Relaxed structures from a DFT study of BBr3 adsorbed on Mo(111)

They can include metastable forms and reference structures, such as a clean host or a free molecule. Learned potentials proposed many of the starting structures, and made any amorphous part.

A slab (BBr3Mo84), relaxed in rev-vdW-DF2 with the first 42 atoms held:
88
Lattice="11.7814 0 0 -5.8907 10.203 0 0 0 25" pbc="T T F"
Mo 9.257 0.486 6
Mo 1.683 1.943 6
Mo 5.891 3.401 6
Mo -1.683 4.859 6
Mo 2.525 6.316 6
Mo 6.732 7.774 6
Mo -0.841 9.231 6
Mo 6.732 0.972 6.909
Mo -0.841 2.429 6.909
Mo 3.366 3.887 6.909
Mo 7.574 5.344 6.909
Mo 0 6.802 6.909
Mo 4.208 8.26 6.909
Mo -3.366 9.717 6.909
Mo 0 0 7.818
Mo 4.208 1.458 7.818
Mo 8.415 2.915 7.818
Mo 0.842 4.373 7.818
Mo 5.049 5.83 7.818
Mo -2.525 7.288 7.818
Mo 1.683 8.745 7.818
Mo 9.257 0.486 8.727
Mo 1.683 1.943 8.727
Mo 5.891 3.401 8.727
Mo -1.683 4.859 8.727
Mo 2.525 6.316 8.727
Mo 6.732 7.774 8.727
Mo -0.841 9.231 8.727
Mo 6.732 0.972 9.636
Mo -0.841 2.429 9.636
Mo 3.366 3.887 9.636
Mo 7.574 5.344 9.636
Mo 0 6.802 9.636
Mo 4.208 8.26 9.636
Mo -3.366 9.717 9.636
Mo 0 0 10.545
Mo 4.208 1.458 10.545
Mo 8.415 2.915 10.545
Mo 0.842 4.373 10.545
Mo 5.049 5.83 10.545
Mo -2.525 7.288 10.545
Mo 1.683 8.745 10.545
Mo 9.253 0.482 11.463
Mo 1.689 1.941 11.462
Mo 5.887 3.401 11.469
Mo -1.685 4.864 11.463
Mo 2.527 6.318 11.47
Mo 6.733 7.771 11.47
Mo -0.842 9.232 11.476
Mo -0.843 2.424 12.318
Mo 6.735 0.972 12.402
Mo 3.356 3.885 12.398
Mo 7.574 5.331 12.399
Mo 0.001 6.79 12.401
Mo 4.211 8.261 12.4
Mo -3.375 9.713 12.402
Mo -0.014 0.026 13.258
Mo 4.205 1.455 13.299
Mo 8.439 2.908 13.26
Mo 0.819 4.348 13.259
Mo 5.046 5.828 13.299
Mo -2.53 7.287 13.299
Mo 1.675 8.744 13.298
Mo 9.259 0.493 14.241
Mo 1.663 1.943 14.24
Mo -1.686 4.839 14.238
Mo 5.912 3.392 14.268
Mo 2.498 6.291 14.269
Mo 6.715 7.795 14.273
Mo -0.849 9.228 14.288
Mo 6.753 0.994 15.032
Mo 3.333 3.884 15.021
Mo 7.58 5.316 15.023
Mo 0 6.76 15.027
Mo 4.213 8.278 15.022
Mo -3.409 9.725 15.03
Mo -0.852 2.424 15.072
Mo 4.205 1.458 15.736
Mo 5.038 5.824 15.734
Mo -2.541 7.285 15.734
Mo 1.673 8.732 15.734
Mo 8.399 2.91 15.849
Mo 0.836 4.377 15.844
Mo 5.884 10.186 15.844
B -0.889 2.43 17.33
Br -0.269 0.608 18.361
Br 8.99 2.793 18.375
Br 0.361 3.886 18.363

A slab (BBr3Mo84), relaxed in rev-vdW-DF2 with the first 42 atoms held:
88
Lattice="11.7814 0 0 -5.8907 10.203 0 0 0 25" pbc="T T F"
Mo 9.257 0.486 6
Mo 1.683 1.943 6
Mo 5.891 3.401 6
Mo -1.683 4.859 6
Mo 2.525 6.316 6
Mo 6.732 7.774 6
Mo -0.841 9.231 6
Mo 6.732 0.972 6.909
Mo -0.841 2.429 6.909
Mo 3.366 3.887 6.909
Mo 7.574 5.344 6.909
Mo 0 6.802 6.909
Mo 4.208 8.26 6.909
Mo -3.366 9.717 6.909
Mo 0 0 7.818
Mo 4.208 1.458 7.818
Mo 8.415 2.915 7.818
Mo 0.842 4.373 7.818
Mo 5.049 5.83 7.818
Mo -2.525 7.288 7.818
Mo 1.683 8.745 7.818
Mo 9.257 0.486 8.727
Mo 1.683 1.943 8.727
Mo 5.891 3.401 8.727
Mo -1.683 4.859 8.727
Mo 2.525 6.316 8.727
Mo 6.732 7.774 8.727
Mo -0.841 9.231 8.727
Mo 6.732 0.972 9.636
Mo -0.841 2.429 9.636
Mo 3.366 3.887 9.636
Mo 7.574 5.344 9.636
Mo 0 6.802 9.636
Mo 4.208 8.26 9.636
Mo -3.366 9.717 9.636
Mo 0 0 10.545
Mo 4.208 1.458 10.545
Mo 8.415 2.915 10.545
Mo 0.842 4.373 10.545
Mo 5.049 5.83 10.545
Mo -2.525 7.288 10.545
Mo 1.683 8.745 10.545
Mo 9.254 0.482 11.476
Mo 1.68 1.949 11.475
Mo 5.889 3.396 11.467
Mo -1.679 4.857 11.471
Mo 2.522 6.316 11.451
Mo 6.725 7.779 11.464
Mo -0.844 9.235 11.472
Mo 6.737 0.973 12.354
Mo -0.833 2.417 12.405
Mo 3.368 3.881 12.363
Mo 7.574 5.338 12.378
Mo -0.001 6.802 12.368
Mo 4.195 8.258 12.36
Mo -3.369 9.735 12.391
Mo 4.203 1.476 13.324
Mo 8.424 2.907 13.313
Mo 0.849 4.379 13.323
Mo 5.043 5.83 13.316
Mo -2.547 7.289 13.296
Mo 1.679 8.746 13.329
Mo 5.88 10.179 13.322
Mo 9.263 0.463 14.242
Mo 5.889 3.386 14.187
Mo -1.687 4.83 14.24
Mo 2.554 6.313 14.153
Mo 6.71 7.772 14.178
Mo -0.853 9.263 14.193
Mo 1.677 1.955 14.272
Mo 6.736 0.999 15.033
Mo -0.84 2.392 15.046
Mo 7.551 5.343 15.011
Mo -0.119 6.835 15.014
Mo -3.358 9.728 15.025
Mo 3.374 3.875 15.091
Mo 4.189 8.243 15.098
Mo 4.224 1.47 15.847
Mo 8.445 2.953 15.765
Mo 0.844 4.47 15.83
Mo 5.115 5.814 15.829
Mo -2.588 7.3 15.764
Mo -5.868 10.17 15.815
Mo 1.606 8.627 15.898
B 1.798 6.456 16.19
Br 6.451 0.321 17.553
Br 4.195 3.682 17.591
Br 5.059 8.214 17.59
